Relaxed structures: Pnma BiF3(010) on P4/nmm BaHCl(001)

2 cells of BiF3(010) on 3 of BaHCl(001), with [001] along [100]; the film is strained by +0.0% and −3.4% in the plane and +1.7% along its normal. The learned potential PET-MAD placed the film on the substrate, for up to three pairs of terminations. DFT then relaxed up to 6 Å on each side of the interface, with the rest of the substrate held and the rest of the film rigid, and the same atoms of each slab alone.

The interface (18 Ba, 24 Bi, 18 Cl, 72 F and 18 H atoms), relaxed in r2SCAN+rVV10:
150
Lattice="4.369 0 0 0 13.1071 0 0 0 56" pbc="T T F"
Cl 2.185 0.002 6.967
Cl 2.185 4.371 6.967
Cl 2.185 8.74 6.967
Ba 0.003 2.184 8.005
Ba 0.003 6.553 8.005
Ba 0.003 10.922 8.005
H 2.18 2.182 9.499
H 4.368 4.366 9.499
H 2.18 6.551 9.499
H 4.368 8.735 9.499
H 2.18 10.921 9.499
H 4.368 13.104 9.499
Ba 2.181 0.002 10.987
Ba 2.181 4.371 10.987
Ba 2.181 8.74 10.987
Cl 0 2.184 11.979
Cl 0 6.554 11.979
Cl 0 10.923 11.979
Cl 2.185 0 14.181
Cl 2.185 4.369 14.181
Cl 2.185 8.738 14.181
Ba 0 2.184 15.177
Ba 0 6.554 15.177
Ba 0 10.923 15.177
H 0 0 16.674
H 2.185 2.184 16.674
H 0 4.369 16.674
H 2.185 6.554 16.674
H 0 8.738 16.674
H 2.185 10.923 16.674
Ba 2.185 0 18.171
Ba 2.185 4.369 18.171
Ba 2.185 8.738 18.171
Cl 0 2.184 19.167
Cl 0 6.554 19.167
Cl 0 10.923 19.167
Cl 2.185 0 21.369
Cl 2.185 4.369 21.369
Cl 2.185 8.738 21.369
Ba 4.365 2.189 22.329
Ba 4.337 6.559 22.423
Ba 0.022 10.904 22.355
H 2.17 2.199 23.833
H 0.045 13.095 23.816
H 4.332 4.313 23.86
H 2.132 6.562 23.858
H 4.35 8.797 23.946
H 2.233 10.886 23.9
Ba 2.236 0.028 25.287
Ba 2.152 4.336 25.359
Ba 2.157 8.73 25.46
Cl 4.226 6.493 26.195
Cl 4.317 2.088 26.416
Cl 0.27 11.115 26.558
F 1.833 0.274 27.992
F 2.642 9.771 28.029
F 2.659 3.816 28.076
F 1.704 6.934 28.276
Bi 3.027 1.729 29.342
Bi 1.415 11.512 29.317
F 3.734 12.452 29.394
F 0.878 2.583 29.493
Bi 1.449 5.016 29.562
Bi 2.983 8.248 29.61
F 3.55 5.865 29.722
F 0.8 9.207 29.658
F 1.684 0.336 30.664
F 2.878 3.611 30.758
F 2.878 10.244 30.778
F 1.497 6.956 30.875
F 3.787 1.456 31.705
F 0.689 11.335 31.715
F 0.751 4.709 31.81
F 3.685 8.024 31.871
Bi 0.871 0.13 33.035
F 1.454 2.455 33.091
Bi 3.602 3.388 33.086
F 3.027 5.717 33.09
Bi 0.855 6.696 33.138
F 1.422 9.052 33.087
Bi 3.599 9.997 33.085
F 3.028 12.321 33.078
F 3.776 1.462 34.416
F 0.69 4.76 34.416
F 3.776 8.016 34.416
F 0.69 11.313 34.416
F 1.595 0.367 35.39
F 2.882 3.634 35.401
F 1.595 6.92 35.39
F 2.882 10.188 35.401
Bi 3.063 1.689 36.724
F 0.843 2.645 36.728
Bi 1.412 4.973 36.722
F 3.63 5.919 36.732
Bi 3.063 8.242 36.724
F 0.843 9.199 36.728
Bi 1.412 11.527 36.722
F 3.63 12.473 36.732
F 1.582 0.373 38.043
F 1.582 6.926 38.043
F 2.883 3.636 38.054
F 2.883 10.189 38.054
F 3.768 1.47 39.027
F 0.701 4.748 39.029
F 3.768 8.024 39.027
F 0.701 11.302 39.029
Bi 0.866 0.144 40.347
F 3.008 5.742 40.343
Bi 0.866 6.698 40.347
F 3.008 12.296 40.343
F 1.455 2.463 40.354
Bi 3.6 3.413 40.36
F 1.455 9.017 40.354
Bi 3.6 9.966 40.36
F 3.776 1.462 41.68
F 0.69 4.76 41.68
F 3.776 8.016 41.68
F 0.69 11.313 41.68
F 1.595 0.367 42.654
F 2.882 3.634 42.665
F 1.595 6.92 42.654
F 2.882 10.188 42.665
Bi 3.046 1.7 43.998
F 0.839 2.644 43.988
Bi 1.412 4.981 43.995
F 3.629 5.917 43.991
Bi 3.046 8.254 43.998
F 0.839 9.198 43.988
Bi 1.412 11.534 43.995
F 3.629 12.47 43.991
F 1.574 0.358 45.314
F 2.887 3.63 45.323
F 1.574 6.911 45.314
F 2.887 10.184 45.323
F 3.789 1.476 46.3
F 0.671 4.76 46.294
F 3.789 8.03 46.3
F 0.671 11.313 46.294
F 1.444 2.503 47.615
F 3.018 5.777 47.611
F 1.444 9.056 47.615
F 3.018 12.331 47.611
Bi 0.773 0.06 47.659
Bi 3.681 3.336 47.657
Bi 0.773 6.613 47.659
Bi 3.681 9.889 47.657
F 3.805 1.509 48.962
F 0.651 4.789 48.962
F 3.805 8.062 48.962
F 0.651 11.343 48.962

The strained slab of Pnma BiF3(010) alone (24 Bi and 72 F atoms), relaxed in r2SCAN+rVV10:
96
Lattice="4.369 0 0 0 13.1071 0 0 0 34.56" pbc="T T F"
F 1.593 0.302 6.902
F 2.823 3.571 6.894
F 1.598 6.856 6.899
F 2.822 10.127 6.894
Bi 2.927 1.73 8.191
F 0.818 2.578 8.24
Bi 1.489 5.007 8.189
F 3.599 5.855 8.238
Bi 2.93 8.281 8.191
F 0.822 9.133 8.239
Bi 1.492 11.561 8.192
F 3.603 12.409 8.244
F 1.588 0.328 9.539
F 2.828 3.604 9.542
F 1.592 6.881 9.541
F 2.83 10.157 9.542
F 3.743 1.45 10.501
F 0.674 4.725 10.497
F 3.742 8.006 10.502
F 0.674 11.279 10.497
Bi 0.838 0.104 11.834
F 1.425 2.451 11.85
Bi 3.583 3.378 11.835
F 2.993 5.718 11.836
Bi 0.836 6.657 11.833
F 1.427 9.004 11.844
Bi 3.585 9.93 11.835
F 2.995 12.27 11.833
F 3.754 1.439 13.157
F 0.669 4.736 13.157
F 3.754 7.992 13.157
F 0.669 11.289 13.157
F 1.574 0.343 14.132
F 2.86 3.61 14.142
F 1.574 6.897 14.132
F 2.86 10.164 14.142
Bi 3.041 1.665 15.466
F 0.821 2.621 15.47
Bi 1.391 4.95 15.463
F 3.608 5.896 15.473
Bi 3.041 8.219 15.466
F 0.821 9.175 15.47
Bi 1.391 11.503 15.463
F 3.608 12.449 15.473
F 1.561 0.349 16.785
F 2.861 3.612 16.795
F 1.561 6.903 16.785
F 2.861 10.166 16.795
F 3.746 1.446 17.768
F 0.679 4.724 17.77
F 3.746 8 17.768
F 0.679 11.278 17.77
Bi 0.845 0.12 19.088
F 1.433 2.439 19.095
Bi 3.578 3.389 19.101
F 2.987 5.718 19.084
Bi 0.845 6.674 19.088
F 1.433 8.993 19.095
Bi 3.578 9.943 19.101
F 2.987 12.272 19.084
F 3.754 1.439 20.421
F 0.669 4.736 20.421
F 3.754 7.992 20.421
F 0.669 11.289 20.421
F 1.574 0.343 21.395
F 2.86 3.61 21.406
F 1.574 6.897 21.395
F 2.86 10.164 21.406
Bi 3.025 1.677 22.739
F 0.818 2.62 22.729
Bi 1.39 4.957 22.736
F 3.608 5.893 22.732
Bi 3.025 8.23 22.739
F 0.818 9.174 22.729
Bi 1.39 11.511 22.736
F 3.608 12.447 22.732
F 1.552 0.334 24.055
F 2.866 3.607 24.065
F 1.552 6.888 24.055
F 2.866 10.16 24.065
F 3.767 1.453 25.041
F 0.649 4.736 25.035
F 3.767 8.006 25.041
F 0.649 11.289 25.035
Bi 0.751 0.036 26.401
F 1.422 2.479 26.356
Bi 3.66 3.312 26.398
F 2.996 5.753 26.352
Bi 0.751 6.59 26.401
F 1.422 9.033 26.356
Bi 3.66 9.866 26.398
F 2.996 12.307 26.352
F 3.784 1.485 27.703
F 0.629 4.765 27.704
F 3.784 8.039 27.703
F 0.629 11.319 27.704
